Relaxed surfaces of W5N8 (P63/mmc)

Miller indices refer to the conventional cell with roughly a = 5.8 Å, c = 10.1 Å. A slab's termination, or an adsorbate's site, needn't be the most stable one. Unless it was free, the lattice is the bulk crystal's, which may come from another functional.

A (10-14) slab (80 N and 50 W atoms), relaxed in r2SCAN with the first 46 atoms held:
130
Lattice="5.7834 0 0 0 22.3763 0 0 0 25.9361" pbc="T T F"
N 1.397 5.716 11.144
N 4.387 5.716 11.144
N 1.495 11.309 11.142
N 4.288 11.309 11.142
W 0 19.726 11.13
W 2.892 19.641 11.173
W 0 7.128 11.832
W 2.892 7.043 11.874
N 1.397 15.46 11.862
N 4.387 15.46 11.862
N 1.495 21.054 11.86
N 4.288 21.054 11.86
N 0 3.55 12.221
N 0 9.088 12.235
N 2.892 9.143 12.22
W 1.528 17.527 12.224
W 4.255 17.527 12.224
N 2.892 3.504 12.256
W 2.892 11.142 12.617
W 2.892 22.331 12.617
W 1.528 4.758 13.01
W 4.255 4.758 13.01
N 2.892 13.142 13.015
N 0 13.197 13
N 0 18.735 13.014
N 2.892 18.781 12.979
N 1.495 1.231 13.374
N 4.288 1.231 13.374
N 1.397 6.825 13.373
N 4.387 6.825 13.373
W 0 15.157 13.403
W 2.892 15.242 13.361
W 0 2.559 14.105
W 2.892 2.644 14.062
N 1.495 10.976 14.093
N 4.288 10.976 14.093
N 1.397 16.569 14.091
N 4.387 16.569 14.091
N 2.892 4.603 14.466
N 0 4.659 14.45
W 1.364 13.042 14.455
W 4.42 13.042 14.455
N 0 21.396 14.487
N 2.892 21.442 14.452
W 0 6.658 14.848
W 0 17.846 14.848
N 2.876 13.834 6.835
N 2.88 4.928 6.93
N 5.657 15.102 7.223
N 1.401 2.214 7.37
N 4.344 2.211 7.369
N 2.262 18.509 7.352
W 0.951 16.936 7.553
N 0.086 12.457 7.667
W 1.52 4.006 7.825
W 4.238 4.004 7.825
W 4.562 13.792 7.923
W 1.568 13.864 8.092
N 5.399 17.789 8.08
N 5.771 5.053 8.422
W 2.769 19.924 8.372
N 2.857 22.005 8.432
W 2.899 9.19 8.516
N 5.762 22.135 8.454
W 5.764 1.659 8.784
N 1.438 10.321 8.793
N 4.342 10.367 8.768
W 2.874 1.77 8.896
N 1.449 15.87 9.026
N 3.044 13.575 9.355
W 0.006 11.64 9.606
N 4.292 19.856 9.602
N 1.398 3.105 9.682
N 4.361 3.107 9.681
W 2.886 11.692 9.674
N 1.413 19.876 9.652
N 5.697 13.79 9.786
N 2.89 7.938 9.924
N 5.779 8.02 9.99
W 4.356 21.944 9.953
W 1.386 21.965 9.972
W 5.778 4.342 10.44
W 0.14 15.581 10.52
N 5.763 0.831 10.632
N 2.88 0.81 10.744
W 1.356 9.269 10.775
W 4.421 9.273 10.773
N 0.003 17.608 10.772
N 2.896 17.659 10.777
W 1.382 0.276 15.224
W 4.403 0.272 15.221
N 2.891 14.347 15.25
N 5.739 8.657 15.338
N 5.782 14.348 15.299
N 2.913 8.752 15.46
N 1.443 2.397 15.62
N 4.351 2.39 15.606
W 2.903 10.726 15.624
W 5.772 10.799 15.567
N 1.417 19.043 15.626
N 4.368 19.043 15.628
N 1.505 12.108 16.343
N 4.287 12.116 16.345
W 2.892 20.436 16.319
W 0.001 20.522 16.344
N 1.309 6.609 16.354
N 4.44 6.499 16.645
N 0.002 0.131 16.686
N 2.895 0.167 16.745
W 2.911 2.142 16.788
W 1.428 8.706 16.847
W 2.889 13.506 16.932
N 0 16.995 16.915
W 4.388 8.693 16.97
W 5.783 15.072 17.099
N 5.767 10.039 17.376
W 1.442 18.375 17.591
W 4.345 18.377 17.592
N 2.895 9.721 17.656
N 1.433 20.222 17.804
N 4.352 20.224 17.804
N 3.01 3.556 17.925
N 1.497 14.439 17.882
N 4.288 14.439 17.883
W 3.621 5.344 17.976
W 0.589 6.3 18.138
N 0.097 8.005 18.429
N 2.893 17.674 18.537
N 2.29 6.16 18.944
N 5.097 5.18 19.024

A (10-14) slab (80 N and 50 W atoms), relaxed in r2SCAN with the first 66 atoms held:
130
Lattice="5.7834 0 0 0 22.3763 0 0 0 28.9173" pbc="T T F"
W 1.528 4.119 11.835
W 4.255 4.119 11.835
N 0 12.519 11.832
N 0 18.056 11.845
N 2.892 18.112 11.83
N 2.892 12.473 11.867
W 2.892 8.923 12.228
W 2.892 20.111 12.228
N 0 5.327 12.624
N 2.892 5.373 12.589
W 1.528 13.727 12.621
W 4.255 13.727 12.621
N 2.892 22.11 12.626
N 0 22.166 12.61
W 0 1.749 13.014
W 2.892 1.834 12.971
N 1.495 10.2 12.985
N 4.288 10.2 12.985
N 1.397 15.794 12.983
N 4.387 15.794 12.983
N 1.397 3.162 13.702
N 4.387 3.162 13.702
W 0 11.528 13.715
W 2.892 11.613 13.673
N 1.495 19.945 13.703
N 4.288 19.945 13.703
N 0 7.988 14.097
N 2.892 8.034 14.062
N 0 13.628 14.061
N 2.892 13.572 14.076
W 1.364 22.011 14.066
W 4.42 22.011 14.066
W 0 4.439 14.459
W 0 15.627 14.459
N 0 0.889 14.82
N 2.892 17.682 14.841
N 2.892 0.843 14.855
W 1.364 9.243 14.852
W 4.42 9.243 14.852
N 0 17.626 14.857
N 1.397 5.716 15.216
N 4.387 5.716 15.216
N 1.495 11.309 15.214
N 4.288 11.309 15.214
W 2.892 19.641 15.245
W 0 19.726 15.202
W 2.892 7.043 15.946
W 0 7.128 15.903
N 1.397 15.46 15.934
N 4.387 15.46 15.934
N 1.495 21.054 15.932
N 4.288 21.054 15.932
N 2.892 3.504 16.328
N 0 3.55 16.293
N 0 9.088 16.307
N 2.892 9.143 16.292
W 1.528 17.527 16.296
W 4.255 17.527 16.296
W 2.892 11.142 16.689
W 2.892 22.331 16.689
W 1.528 4.758 17.082
W 4.255 4.758 17.082
N 2.892 13.142 17.087
N 0 13.197 17.072
N 0 18.735 17.086
N 2.892 18.781 17.051
N 2.892 21.852 7.391
N 0 21.781 7.522
W 2.892 18.13 8.107
W 1.476 0.439 8.326
W 4.308 0.439 8.326
N 1.418 19.247 8.372
N 4.365 19.247 8.372
N 1.342 2.262 8.506
N 4.442 2.262 8.506
W 0 20.564 9.268
W 2.892 20.623 9.25
N 2.892 16.906 9.531
N 0 16.969 9.597
N 2.892 0.126 9.759
N 0 0.25 9.807
W 0 2.354 9.9
N 2.892 4.461 10.335
W 0 13.632 10.334
N 0 4.391 10.367
W 1.365 18.23 10.376
W 4.419 18.23 10.376
N 1.491 14.71 10.624
N 4.292 14.71 10.624
N 1.491 20.27 10.747
N 4.293 20.27 10.747
W 2.892 6.324 10.991
W 0 6.433 11.114
N 1.507 7.803 11.254
N 4.277 7.803 11.254
W 0 16.116 11.447
N 1.404 2.089 11.474
N 4.379 2.089 11.474
W 2.892 16.03 11.484
W 2.892 15.245 17.446
N 1.386 6.793 17.476
N 4.397 6.793 17.476
W 0 15.188 17.502
N 1.502 1.076 17.658
N 4.282 1.076 17.658
W 0 2.401 17.784
W 2.892 2.555 17.926
N 1.456 16.406 18.077
N 4.328 16.406 18.077
N 1.526 10.916 18.184
N 4.258 10.916 18.184
N 0 4.386 18.584
N 2.892 4.42 18.577
W 1.402 13.044 18.624
W 4.381 13.044 18.624
W 0 6.27 18.979
N 2.892 14.156 19.242
N 0 14.216 19.332
W 0 10.721 19.535
W 2.892 10.858 19.871
N 1.326 6.494 20.308
N 4.458 6.494 20.308
N 1.369 11.817 20.447
N 4.415 11.817 20.447
N 0 9.158 20.529
N 2.892 9.153 20.516
W 1.445 7.884 21.458
W 4.338 7.884 21.458
N 0 7.49 22.559
N 2.892 7.578 22.583

A (11-24) slab (96 N and 60 W atoms), relaxed in r2SCAN with the first 52 atoms held:
156
Lattice="10.0172 0 0 0 15.2681 0 0 0 25.208" pbc="T T F"
N 9.211 3.008 11.146
N 4.202 6.824 11.145
N 0.806 10.642 11.146
N 5.815 14.458 11.145
W 5.009 1.062 11.178
N 4.202 2.934 11.211
W 3.339 4.879 11.178
W 8.253 4.879 11.178
N 9.211 6.75 11.209
W 5.009 8.696 11.178
N 5.815 10.568 11.211
W 1.765 12.513 11.178
W 6.678 12.513 11.178
N 0.806 14.384 11.209
N 1.67 1.883 12.131
N 6.621 1.876 12.122
W 5.891 3.846 12.068
N 1.613 5.692 12.121
N 6.678 5.684 12.113
N 3.396 9.51 12.122
N 8.348 9.517 12.131
W 4.126 11.48 12.068
N 3.339 13.318 12.113
N 8.405 13.326 12.121
W 0.882 3.721 12.175
W 9.135 11.355 12.175
N 4.202 0.818 13.034
N 9.211 4.633 13.033
N 5.815 8.452 13.034
N 0.806 12.268 13.033
N 9.211 0.743 13.098
W 3.244 2.688 13.065
W 8.348 2.688 13.065
N 4.202 4.559 13.097
W 0 6.505 13.065
N 0.806 8.377 13.098
W 1.67 10.322 13.065
W 6.773 10.322 13.065
N 5.815 12.193 13.097
W 0 14.139 13.065
W 0.882 1.655 13.955
N 1.67 3.494 14
N 6.621 3.501 14.009
N 3.339 7.326 14.018
N 8.405 7.319 14.01
W 9.135 9.289 13.955
N 3.396 11.135 14.009
N 8.348 11.128 14
N 1.613 14.953 14.01
N 6.678 14.96 14.018
W 5.891 1.53 14.063
W 4.126 9.165 14.063
N 3.439 1.593 6.97
N 6.579 9.227 6.97
N 5.929 3.661 7.186
N 4.407 7.002 7.235
N 4.089 11.295 7.186
N 5.61 14.636 7.235
N 0.659 0.019 7.276
N 9.359 7.653 7.276
W 1.617 1.621 7.476
N 0.837 3.322 7.466
W 8.4 9.255 7.476
N 9.18 10.956 7.466
W 5.219 5.34 7.73
W 4.798 12.974 7.73
W 4.134 0.427 8.215
W 5.883 8.061 8.215
N 8.466 2.4 8.32
N 6.79 6.208 8.325
N 1.7 6.277 8.303
N 1.551 10.034 8.32
N 3.227 13.842 8.325
N 8.317 13.911 8.303
W 9.06 0.448 8.403
W 0.957 8.082 8.403
W 6.716 2.782 8.608
W 3.301 10.416 8.608
N 5.677 1.31 9.205
W 0.174 3.342 9.224
W 3.32 7.041 9.198
N 4.34 8.944 9.205
W 9.844 10.976 9.224
W 6.697 14.675 9.198
N 0.867 1.412 9.313
N 4.186 5.081 9.281
N 9.209 5.129 9.281
W 8.39 7.077 9.302
N 9.15 9.046 9.313
N 5.832 12.715 9.281
N 0.808 12.763 9.281
W 1.627 14.711 9.302
N 6.676 4.012 10.125
N 3.341 11.646 10.125
N 8.319 0.218 10.183
N 3.394 0.291 10.182
N 1.692 4.056 10.226
W 0.876 5.996 10.177
N 1.699 7.852 10.183
N 6.623 7.925 10.182
N 8.325 11.69 10.226
W 9.142 13.63 10.177
W 5.867 5.983 10.279
W 4.15 13.617 10.279
W 4.981 4.339 14.764
W 5.037 11.973 14.764
N 0.771 6.244 14.899
N 9.246 13.878 14.899
W 3.315 0.502 14.966
W 8.297 0.485 14.955
N 9.168 2.416 14.957
N 4.206 2.47 14.966
W 1.72 8.119 14.955
W 6.702 8.136 14.966
N 0.85 10.05 14.957
N 5.812 10.104 14.966
N 5.818 6.102 15.15
N 4.199 13.736 15.15
N 6.688 1.331 15.873
N 1.639 1.36 15.932
W 9.149 7.038 15.94
W 4.165 7.156 15.913
N 3.329 8.965 15.873
N 8.378 8.994 15.932
W 0.869 14.672 15.94
W 5.853 14.79 15.913
N 3.515 5.094 16.095
N 8.169 5.115 16.087
N 1.848 12.749 16.087
N 6.502 12.728 16.095
N 0.701 4.075 16.597
N 9.317 11.709 16.597
W 9.986 2.295 16.654
W 0.031 9.929 16.654
N 9.247 0.246 16.846
W 1.591 6.003 16.792
N 0.77 7.88 16.846
W 8.426 13.637 16.792
N 4.133 0.232 16.851
N 5.884 7.866 16.851
W 6.74 6.206 17.184
W 3.277 13.84 17.184
W 9.202 4.764 17.601
W 0.815 12.398 17.601
N 3.334 6.939 17.735
N 6.683 14.573 17.735
N 8.84 2.978 18.01
W 3.772 5.195 18.039
N 8.416 6.613 18.023
N 1.177 10.613 18.01
W 6.246 12.829 18.039
N 1.601 14.247 18.023
N 5.686 5.17 18.317
N 4.331 12.804 18.317
N 2.005 4.877 18.505
N 8.012 12.511 18.505

A (10-12) slab (48 N and 30 W atoms), relaxed in r2SCAN with the first 30 atoms held:
78
Lattice="5.7834 0 0 0 14.1304 0 0 0 25.3966" pbc="T T F"
N 1.495 0.271 10.903
N 4.288 0.271 10.903
N 0 3.775 10.914
N 2.892 3.742 10.962
N 2.892 6.732 11.519
N 0 6.765 11.471
N 1.397 10.236 11.53
N 4.387 10.236 11.53
W 1.528 8.161 11.839
W 4.255 8.161 11.839
W 0 0.538 12.394
W 2.892 0.47 12.461
N 1.495 2.028 12.668
N 4.288 2.028 12.668
N 0 12.566 12.729
N 2.892 12.614 12.697
W 2.892 3.478 12.983
W 0 10.544 12.983
N 0 8.521 13.236
N 1.495 4.929 13.298
N 4.288 4.929 13.298
N 2.892 8.473 13.269
W 2.892 6.487 13.504
W 0 6.419 13.571
W 1.528 12.926 14.127
W 4.255 12.926 14.127
N 2.892 0.224 14.446
N 1.397 10.851 14.435
N 4.387 10.851 14.435
N 0 0.192 14.494
N 0 11.503 6.759
N 1.509 3.811 7.5
N 4.275 3.811 7.5
N 2.892 10.474 7.954
W 1.393 11.815 7.974
W 4.391 11.815 7.974
N 1.566 13.612 8.043
N 4.217 13.612 8.043
W 0 3.973 8.666
W 2.892 4.06 8.699
N 0 2.076 9.156
N 1.355 5.582 9.159
N 4.429 5.582 9.159
N 2.892 2.038 9.278
N 0 11.663 9.318
W 2.892 13.806 9.513
W 0 6.733 9.554
N 1.379 8.496 9.736
N 4.405 8.496 9.736
N 2.892 12.024 9.888
W 2.892 9.996 10.028
W 0 9.912 10.096
W 1.37 2.361 10.615
W 4.413 2.361 10.615
N 0 3.099 15.031
N 2.892 3.138 14.967
N 1.473 6.705 15.126
N 4.311 6.705 15.126
W 1.376 4.594 15.353
W 4.407 4.594 15.353
W 0 11.14 15.939
W 2.892 11.212 15.881
N 1.378 12.633 16.232
N 4.405 12.633 16.232
W 0 0.08 16.356
W 2.892 6.673 16.39
N 0 9.148 16.405
W 2.892 2.666 16.807
W 0 2.809 16.886
N 0 4.805 16.852
N 2.892 4.792 16.892
N 1.405 1.332 16.956
N 4.378 1.332 16.956
W 1.395 9.363 17.739
W 4.388 9.363 17.739
N 2.892 7.99 17.783
N 2.892 10.666 17.821
N 0 9.408 19

A (10-13) slab (64 N and 40 W atoms), relaxed in r2SCAN with the first 37 atoms held:
104
Lattice="5.7834 0 0 2.8917 18.0305 0 0 0 25.836" pbc="T T F"
N 1.397 4.148 11.077
N 4.387 4.148 11.077
W 4.42 10.324 11.466
W 7.147 10.324 11.466
N 4.288 12.42 11.57
N 7.279 12.42 11.57
W 5.783 5.509 11.67
N 4.387 16.628 11.77
N 7.18 16.628 11.77
W 1.364 0.693 11.875
W 4.42 0.693 11.875
N 1.397 6.87 12.263
N 4.387 6.87 12.263
N 2.892 1.99 12.508
N 5.783 2.031 12.468
W 2.892 8.277 12.824
W 5.783 8.356 12.771
N 2.892 10.404 12.907
N 5.783 10.35 12.929
W 2.892 12.437 13.054
N 2.892 14.47 13.202
N 5.783 14.523 13.18
W 5.783 16.517 13.338
W 2.892 16.597 13.285
N 2.892 4.812 13.641
N 5.783 4.854 13.6
N 4.387 18.004 13.845
N 7.18 18.004 13.845
W 1.528 6.15 14.234
W 4.255 6.15 14.234
N 1.397 8.246 14.338
N 4.387 8.246 14.338
W 2.892 1.335 14.439
N 4.288 12.454 14.539
N 7.279 12.454 14.539
W 4.42 14.549 14.643
W 7.147 14.549 14.643
N 5.783 2.137 6.149
W 5.783 3.033 7.569
N 2.892 5.04 7.621
N 5.783 5.098 7.605
N 2.892 13.499 7.947
W 2.892 6.949 8.039
N 1.498 8.428 8.125
N 4.286 8.428 8.125
W 5.783 7.114 8.153
N 5.783 13.4 8.153
W 4.302 14.53 8.772
W 7.265 14.53 8.772
N 4.421 16.387 8.761
N 7.146 16.387 8.761
N 1.43 2.808 8.954
N 4.353 2.808 8.954
W 2.892 9.584 9.042
W 1.5 4.902 9.129
W 4.284 4.902 9.129
N 4.276 11.036 9.454
N 7.291 11.036 9.454
N 2.892 6.297 9.775
N 5.783 6.28 9.822
W 2.892 12.487 10.035
W 5.783 12.439 10.068
W 5.783 16.605 10.054
N 2.892 14.433 10.22
N 5.783 14.581 10.277
N 2.892 0.606 10.426
N 5.783 0.683 10.41
W 2.892 2.742 10.493
W 5.783 2.696 10.517
N 2.892 8.972 10.816
N 5.783 8.979 10.864
N 1.479 2.65 15.024
N 4.305 2.65 15.024
N 2.892 15.897 15.287
N 5.783 15.98 15.407
W 2.892 4.13 15.646
W 5.783 4.053 15.561
N 2.892 6.14 15.7
N 5.783 6.214 15.676
N 5.783 10.295 15.802
N 2.892 10.433 15.845
W 5.783 8.24 15.982
W 5.783 12.42 16.033
W 2.892 12.386 16.063
N 5.783 0.561 16.359
N 2.892 0.679 16.35
N 4.326 13.805 16.674
N 7.24 13.805 16.674
W 1.445 2.076 17.042
W 4.339 2.076 17.042
W 2.892 15.129 17.003
N 1.408 3.983 17.06
N 4.375 3.983 17.06
W 5.783 16.954 17.107
N 4.431 8.476 17.324
N 7.136 8.476 17.324
W 4.304 10.316 17.298
W 7.263 10.316 17.298
N 5.783 11.445 17.94
N 4.214 16.346 17.966
N 7.352 16.346 17.966
W 2.892 17.944 18.034
N 2.892 11.374 18.109
N 5.783 1.778 18.495
